Relaxed structures: P63mc PbI2(0001) [4H polytype] on F-43m CdTe(111)B

4 cells of PbI2(0001) on 4 of CdTe(111)B, with [2-1-10] along [10-1]; the film is strained by +1.0% and +1.0% in the plane and −1.1% along its normal. The learned potential PET-MAD placed the film on the substrate, for up to three pairs of terminations. DFT then relaxed up to 6 Å on each side of the interface, with the rest of the substrate held and the rest of the film rigid, and the same atoms of each slab alone.

The slab of F-43m CdTe(111)B alone (24 Cd and 24 Te atoms), relaxed in r2SCAN+rVV10:
48
Lattice="9.2304 0 0 4.6152 7.9938 0 0 0 33.6" pbc="T T F"
Cd 11.536 4.221 6.836
Te 8.969 5.186 6.85
Cd 9.428 7.893 6.835
Cd 13.668 7.9 6.835
Te 2.317 1.34 6.884
Te 6.928 1.641 6.859
Te 4.873 5.19 6.854
Cd 2.31 1.333 9.729
Cd 6.924 1.347 9.682
Cd 4.63 5.322 9.679
Cd 9.219 5.322 9.676
Te 4.615 2.665 10.651
Te 9.23 2.665 10.651
Te 6.923 6.662 10.651
Te 11.538 6.662 10.651
Cd 4.615 2.665 13.477
Cd 9.23 2.665 13.477
Cd 6.923 6.662 13.477
Cd 11.538 6.662 13.477
Te 0 0 14.419
Te 4.615 0 14.419
Te 2.308 3.997 14.419
Te 6.923 3.997 14.419
Cd 0 0 17.245
Cd 4.615 0 17.245
Cd 2.308 3.997 17.245
Cd 6.923 3.997 17.245
Te 2.308 1.332 18.188
Te 6.923 1.332 18.188
Te 4.615 5.329 18.188
Te 9.23 5.329 18.188
Cd 2.308 1.332 21.014
Cd 6.923 1.332 21.014
Cd 4.615 5.329 21.014
Cd 9.23 5.329 21.014
Te 4.61 2.664 21.905
Te 9.231 2.665 21.901
Te 11.535 6.658 21.905
Te 6.92 6.659 22.066
Cd 4.444 2.758 24.705
Cd 9.389 2.757 24.701
Cd 11.538 6.464 24.704
Cd 6.936 6.664 24.913
Te 9.164 0.029 25.737
Te 6.913 3.919 25.741
Te 4.682 0.036 25.759
Te 11.528 3.991 25.972
Cd 6.933 1.332 26.773

The slab of F-43m CdTe(111)B alone (24 Cd and 24 Te atoms), relaxed in r2SCAN+rVV10:
48
Lattice="9.2304 0 0 4.6152 7.9938 0 0 0 35.84" pbc="T T F"
Te 2.314 3.997 6.909
Cd 2.31 1.56 8.596
Cd 4.422 5.212 8.603
Cd 9.438 5.22 8.605
Te 6.926 6.665 9.26
Cd 6.931 1.343 9.713
Te 4.593 2.676 9.923
Te 9.264 2.684 9.921
Te 11.545 6.642 9.919
Cd 4.615 2.665 12.692
Cd 9.23 2.665 12.692
Cd 6.923 6.662 12.692
Cd 11.538 6.662 12.692
Te 0 0 13.634
Te 4.615 0 13.634
Te 2.308 3.997 13.634
Te 6.923 3.997 13.634
Cd 0 0 16.46
Cd 4.615 0 16.46
Cd 2.308 3.997 16.46
Cd 6.923 3.997 16.46
Te 2.308 1.332 17.403
Te 6.923 1.332 17.403
Te 4.615 5.329 17.403
Te 9.23 5.329 17.403
Cd 2.308 1.332 20.229
Cd 6.923 1.332 20.229
Cd 4.615 5.329 20.229
Cd 9.23 5.329 20.229
Te 4.615 2.665 21.171
Te 9.23 2.665 21.171
Te 6.923 6.662 21.171
Te 11.538 6.662 21.171
Cd 4.625 2.67 23.997
Cd 9.207 2.671 23.996
Cd 6.924 6.636 23.995
Cd 11.536 6.66 23.987
Te 0.012 0.002 24.94
Te 4.596 0.003 24.944
Te 2.298 3.976 24.942
Te 6.914 3.99 24.905
Cd 6.905 3.992 27.72
Cd 11.519 4.603 27.691
Cd 9.747 7.686 27.695
Cd 13.308 7.685 27.684
Te 6.916 1.405 28.914
Te 4.665 5.286 28.913
Te 9.142 5.285 28.914
